Relaxed structures from a DFT study of these cases:
- atomic S on the Rh(111) surface; 1.8 S atoms/nm²
- subsurface interstitial S under the Rh(111) surface; 1.8 S atoms/nm²
- inward diffusion of S at the Rh(111) surface; 1.8 S atoms/nm²
- outward diffusion of S at the Rh(111) surface; 1.8 S atoms/nm²
- the transition state for diffusion of S into the Rh(111) surface; 1.8 S atoms/nm²

They can include metastable forms, forms that only their symmetry keeps from distorting, and reference structures, such as a clean host or a free molecule. Many lattices were held, and may come from another functional. Learned potentials proposed many of the starting structures, and made any amorphous part.

A slab (54 Rh and 1 S atoms), relaxed in rev-vdW-DF2 with the first 18 atoms held:
55
Lattice="8.0755 0 0 -4.0377 6.9936 0 0 0 24.5" pbc="T T F"
Rh 1.346 0.777 5.5
Rh 4.038 0.777 5.5
Rh 6.73 0.777 5.5
Rh 0 3.108 5.5
Rh 2.692 3.108 5.5
Rh 5.384 3.108 5.5
Rh -1.346 5.439 5.5
Rh 1.346 5.439 5.5
Rh 4.038 5.439 5.5
Rh 0 0 7.698
Rh 2.692 0 7.698
Rh 5.384 0 7.698
Rh -1.346 2.331 7.698
Rh 1.346 2.331 7.698
Rh 4.038 2.331 7.698
Rh -2.692 4.662 7.698
Rh 0 4.662 7.698
Rh 2.692 4.662 7.698
Rh 2.692 1.549 9.876
Rh -0.002 1.553 9.877
Rh 5.385 1.553 9.877
Rh -1.346 3.885 9.874
Rh 1.341 3.888 9.876
Rh 4.042 3.888 9.876
Rh -2.692 6.217 9.874
Rh 0 6.217 9.874
Rh 2.692 6.218 9.877
Rh 2.692 3.108 12.04
Rh 1.347 0.778 12.09
Rh 4.037 0.778 12.09
Rh 6.73 0.777 12.095
Rh 0.001 3.109 12.09
Rh 5.382 3.109 12.09
Rh -1.346 5.44 12.084
Rh 1.346 5.438 12.09
Rh 4.037 5.438 12.09
Rh 2.692 0.004 14.269
Rh 5.39 0.004 14.275
Rh 8.069 0.004 14.275
Rh 1.348 2.332 14.266
Rh 4.036 2.332 14.266
Rh 6.73 2.324 14.275
Rh 0.003 4.661 14.269
Rh 2.692 4.66 14.266
Rh 5.381 4.661 14.269
Rh 2.692 1.553 16.409
Rh -1.346 3.918 16.423
Rh 1.345 3.886 16.409
Rh 4.039 3.886 16.409
Rh -2.663 6.2 16.423
Rh -0.029 6.2 16.423
Rh 0.04 1.577 16.51
Rh 5.344 1.577 16.51
Rh 2.692 6.171 16.51
S 6.73 0.777 18.104

A slab (54 Rh and 1 S atoms), relaxed in rev-vdW-DF2 with the first 18 atoms held:
55
Lattice="8.0755 0 0 -4.0377 6.9936 0 0 0 24.5" pbc="T T F"
Rh 1.346 0.777 5.5
Rh 4.038 0.777 5.5
Rh 6.73 0.777 5.5
Rh 0 3.108 5.5
Rh 2.692 3.108 5.5
Rh 5.384 3.108 5.5
Rh -1.346 5.439 5.5
Rh 1.346 5.439 5.5
Rh 4.038 5.439 5.5
Rh 0 0 7.698
Rh 2.692 0 7.698
Rh 5.384 0 7.698
Rh -1.346 2.331 7.698
Rh 1.346 2.331 7.698
Rh 4.038 2.331 7.698
Rh -2.692 4.662 7.698
Rh 0 4.662 7.698
Rh 2.692 4.662 7.698
Rh 2.692 1.554 9.841
Rh -0.01 1.567 9.865
Rh 5.393 1.567 9.865
Rh -1.346 3.885 9.889
Rh 1.33 3.887 9.865
Rh 4.054 3.887 9.865
Rh -2.686 6.202 9.865
Rh -0.006 6.202 9.865
Rh 2.692 6.217 9.892
Rh 1.209 0.698 11.997
Rh 4.175 0.698 11.996
Rh 2.692 3.267 11.996
Rh -0.024 3.122 12.137
Rh 5.407 3.122 12.137
Rh -1.346 5.412 12.137
Rh 6.73 0.79 12.15
Rh 1.335 5.433 12.15
Rh 4.049 5.433 12.15
S 2.693 1.555 13.287
Rh 6.73 2.318 14.373
Rh 0.012 4.67 14.373
Rh 2.692 4.677 14.382
Rh 5.372 4.67 14.373
Rh 1.358 6.987 14.382
Rh 4.025 6.987 14.382
Rh 1.21 2.41 14.586
Rh 4.174 2.41 14.588
Rh -1.346 6.837 14.586
Rh -1.346 3.885 16.547
Rh -0.032 1.52 16.643
Rh 5.417 1.519 16.644
Rh 1.359 3.93 16.643
Rh 4.024 3.932 16.644
Rh -2.738 6.206 16.643
Rh 0.046 6.206 16.643
Rh 2.692 6.217 16.583
Rh 2.692 1.554 16.687

A slab (54 Rh and 1 S atoms), relaxed in rev-vdW-DF2 with the first 18 atoms held:
55
Lattice="8.0755 0 0 -4.0377 6.9936 0 0 0 24.5" pbc="T T F"
Rh 1.346 0.777 5.5
Rh 4.038 0.777 5.5
Rh 6.73 0.777 5.5
Rh 0 3.108 5.5
Rh 2.692 3.108 5.5
Rh 5.384 3.108 5.5
Rh -1.346 5.439 5.5
Rh 1.346 5.439 5.5
Rh 4.038 5.439 5.5
Rh 0 0 7.698
Rh 2.692 0 7.698
Rh 5.384 0 7.698
Rh -1.346 2.331 7.698
Rh 1.346 2.331 7.698
Rh 4.038 2.331 7.698
Rh -2.692 4.662 7.698
Rh 0 4.662 7.698
Rh 2.692 4.662 7.698
Rh 2.689 1.544 9.866
Rh -0.006 1.557 9.884
Rh 5.381 1.559 9.885
Rh -1.351 3.885 9.885
Rh 1.345 3.883 9.869
Rh 4.043 3.882 9.858
Rh -2.685 6.224 9.866
Rh -0.005 6.219 9.866
Rh 2.694 6.219 9.869
Rh 2.633 3.071 12.043
Rh 4.041 5.51 12.043
Rh 1.33 0.786 12.108
Rh 4.015 0.765 12.084
Rh 6.713 0.793 12.112
Rh -0.022 3.115 12.112
Rh 5.403 3.097 12.099
Rh -1.347 5.465 12.084
Rh 1.303 5.464 12.075
S 3.301 4.312 13.745
Rh 5.357 0.035 14.242
Rh -0.045 4.667 14.241
Rh 2.653 0.023 14.321
Rh -1.316 2.314 14.324
Rh 4.049 2.289 14.383
Rh 1.352 2.394 14.379
Rh -2.649 4.674 14.383
Rh 3.986 6.957 14.38
Rh 2.167 4.961 15.447
Rh 5.47 1.432 16.5
Rh 2.748 1.541 16.534
Rh 0.005 1.553 16.519
Rh -1.196 3.872 16.501
Rh -2.651 6.176 16.533
Rh 0.016 6.207 16.495
Rh 4.198 3.794 16.676
Rh 1.302 3.581 17.284
Rh 2.935 6.406 17.277

A slab (54 Rh and 1 S atoms), relaxed in rev-vdW-DF2 with the first 18 atoms held:
55
Lattice="8.0755 0 0 -4.0377 6.9936 0 0 0 24.5" pbc="T T F"
Rh 1.346 0.777 5.5
Rh 4.038 0.777 5.5
Rh 6.73 0.777 5.5
Rh 0 3.108 5.5
Rh 2.692 3.108 5.5
Rh 5.384 3.108 5.5
Rh -1.346 5.439 5.5
Rh 1.346 5.439 5.5
Rh 4.038 5.439 5.5
Rh 0 0 7.698
Rh 2.692 0 7.698
Rh 5.384 0 7.698
Rh -1.346 2.331 7.698
Rh 1.346 2.331 7.698
Rh 4.038 2.331 7.698
Rh -2.692 4.662 7.698
Rh 0 4.662 7.698
Rh 2.692 4.662 7.698
Rh -0.001 1.55 9.876
Rh 2.693 1.554 9.877
Rh 5.384 1.554 9.878
Rh -1.35 3.886 9.876
Rh 1.342 3.883 9.869
Rh 4.041 3.888 9.873
Rh -2.691 6.217 9.874
Rh 0.001 6.218 9.876
Rh 2.695 6.218 9.873
Rh 1.348 0.78 12.089
Rh 4.037 0.777 12.081
Rh 6.729 0.777 12.088
Rh 0.016 3.117 12.066
Rh 2.698 3.11 12.072
Rh 5.384 3.108 12.088
Rh -1.342 5.44 12.089
Rh 1.35 5.444 12.072
Rh 4.04 5.441 12.085
Rh -1.32 2.347 14.238
Rh 5.404 -0.001 14.294
Rh 8.074 0 14.281
Rh 1.335 2.342 14.254
Rh 4.048 2.349 14.295
Rh 0.004 4.647 14.254
Rh 2.691 4.662 14.261
Rh 5.383 4.662 14.281
Rh -1.365 6.983 14.259
S 4.714 1.165 16.189
Rh -0.008 1.535 16.418
Rh -1.368 3.886 16.418
Rh 1.363 3.895 16.411
Rh -2.722 6.199 16.448
Rh 2.556 1.595 16.504
Rh 4.047 3.934 16.492
Rh -0.033 6.078 16.504
Rh 2.738 6.202 16.494
Rh 5.937 1.871 17.73

A slab (54 Rh and 1 S atoms), relaxed in rev-vdW-DF2 with the first 18 atoms held:
55
Lattice="8.0755 0 0 -4.0377 6.9936 0 0 0 24.5" pbc="T T F"
Rh 1.346 0.777 5.5
Rh 4.038 0.777 5.5
Rh 6.73 0.777 5.5
Rh 0 3.108 5.5
Rh 2.692 3.108 5.5
Rh 5.384 3.108 5.5
Rh -1.346 5.439 5.5
Rh 1.346 5.439 5.5
Rh 4.038 5.439 5.5
Rh 0 0 7.698
Rh 2.692 0 7.698
Rh 5.384 0 7.698
Rh -1.346 2.331 7.698
Rh 1.346 2.331 7.698
Rh 4.038 2.331 7.698
Rh -2.692 4.662 7.698
Rh 0 4.662 7.698
Rh 2.692 4.662 7.698
Rh -0.001 1.554 9.871
Rh 2.693 1.553 9.871
Rh 5.384 1.554 9.871
Rh -1.342 3.881 9.879
Rh 1.346 3.883 9.878
Rh 4.034 3.88 9.879
Rh -2.692 6.209 9.883
Rh 0.002 6.218 9.87
Rh 2.691 6.218 9.871
Rh 1.346 0.805 12.067
Rh 4.033 0.784 12.082
Rh 6.734 0.785 12.083
Rh 0.002 3.114 12.095
Rh 2.69 3.114 12.095
Rh 5.384 3.115 12.092
Rh 1.346 5.445 12.081
Rh -1.35 5.453 12.072
Rh 4.043 5.453 12.071
Rh 5.384 0.005 14.26
Rh -1.347 2.337 14.266
Rh 4.039 2.337 14.266
Rh 1.345 2.383 14.334
Rh 0 4.681 14.257
Rh 2.692 4.68 14.256
Rh 5.385 4.656 14.268
Rh -4.025 6.98 14.25
Rh -1.359 6.982 14.25
Rh 5.381 1.564 16.438
Rh 4.04 3.885 16.449
Rh -2.691 6.162 16.4
Rh 0.011 6.185 16.406
Rh 2.68 6.177 16.405
Rh -0.145 1.425 16.492
Rh 2.83 1.434 16.49
Rh -1.341 3.885 16.452
S 1.334 3.051 16.601
Rh 1.344 4.679 17.911

A slab (54 Rh and 1 S atoms), relaxed in rev-vdW-DF2 with the first 18 atoms held:
55
Lattice="8.0755 0 0 -4.0377 6.9936 0 0 0 24.5" pbc="T T F"
Rh 1.346 0.777 5.5
Rh 4.038 0.777 5.5
Rh 6.73 0.777 5.5
Rh 0 3.108 5.5
Rh 2.692 3.108 5.5
Rh 5.384 3.108 5.5
Rh -1.346 5.439 5.5
Rh 1.346 5.439 5.5
Rh 4.038 5.439 5.5
Rh 0 0 7.698
Rh 2.692 0 7.698
Rh 5.384 0 7.698
Rh -1.346 2.331 7.698
Rh 1.346 2.331 7.698
Rh 4.038 2.331 7.698
Rh -2.692 4.662 7.698
Rh 0 4.662 7.698
Rh 2.692 4.662 7.698
Rh 0 1.554 9.875
Rh 2.692 1.554 9.875
Rh 5.384 1.553 9.876
Rh -1.344 3.884 9.877
Rh 1.346 3.886 9.875
Rh 4.036 3.884 9.877
Rh -2.692 6.219 9.877
Rh 0.001 6.217 9.876
Rh 2.691 6.217 9.876
Rh 1.346 0.774 12.088
Rh 4.037 0.777 12.088
Rh 6.731 0.777 12.088
Rh -0.002 3.109 12.088
Rh 2.694 3.109 12.088
Rh 5.384 3.109 12.077
Rh -1.346 5.439 12.077
Rh 1.346 5.438 12.089
Rh 4.038 5.439 12.077
Rh 0.005 0.007 14.275
Rh 2.688 0.007 14.275
Rh 5.384 -0.001 14.262
Rh -1.337 2.331 14.275
Rh 1.346 2.331 14.254
Rh 4.029 2.331 14.275
Rh -2.692 4.662 14.262
Rh 0.005 4.654 14.276
Rh 2.688 4.654 14.276
Rh 5.384 1.553 16.421
Rh -1.367 3.897 16.412
Rh 4.059 3.897 16.412
Rh -2.692 6.191 16.411
Rh 0.001 6.216 16.421
Rh 2.691 6.216 16.421
Rh -0.055 1.521 16.503
Rh 2.747 1.521 16.503
Rh 1.346 3.949 16.505
S 1.346 2.329 18.073

A slab (54 Rh and 1 S atoms), relaxed in rev-vdW-DF2 with the first 18 atoms held:
55
Lattice="8.0755 0 0 -4.0377 6.9936 0 0 0 24.5" pbc="T T F"
Rh 1.346 0.777 5.5
Rh 4.038 0.777 5.5
Rh 6.73 0.777 5.5
Rh 0 3.108 5.5
Rh 2.692 3.108 5.5
Rh 5.384 3.108 5.5
Rh -1.346 5.439 5.5
Rh 1.346 5.439 5.5
Rh 4.038 5.439 5.5
Rh 0 0 7.698
Rh 2.692 0 7.698
Rh 5.384 0 7.698
Rh -1.346 2.331 7.698
Rh 1.346 2.331 7.698
Rh 4.038 2.331 7.698
Rh -2.692 4.662 7.698
Rh 0 4.662 7.698
Rh 2.692 4.662 7.698
Rh 0.001 1.555 9.874
Rh 2.689 1.557 9.878
Rh 5.385 1.558 9.865
Rh -1.347 3.885 9.873
Rh 1.344 3.889 9.869
Rh 4.036 3.885 9.873
Rh -2.693 6.214 9.878
Rh -0.003 6.212 9.871
Rh 2.697 6.213 9.871
Rh 1.346 0.765 12.074
Rh 4.047 0.784 12.052
Rh 6.718 0.784 12.068
Rh -0.007 3.111 12.085
Rh 2.693 3.111 12.087
Rh 5.379 3.132 12.093
Rh -1.362 5.428 12.084
Rh 4.049 5.427 12.089
Rh 1.342 5.456 12.082
Rh 6.71 2.349 14.225
Rh 4.053 2.37 14.236
Rh 0.027 4.66 14.239
Rh 5.392 0.017 14.254
Rh 1.351 2.338 14.288
Rh 2.678 4.658 14.253
Rh -1.318 6.979 14.266
Rh 4.034 6.956 14.257
S -2.64 5.454 15.317
Rh 0.022 1.591 16.433
Rh 5.341 1.57 16.38
Rh -1.321 3.903 16.375
Rh 4.113 3.863 16.394
Rh 0.038 6.22 16.448
Rh 2.663 1.564 16.453
Rh 1.281 3.854 16.465
Rh 2.645 6.378 16.476
Rh -2.833 6.381 17.231
Rh 2.758 4.701 18.278
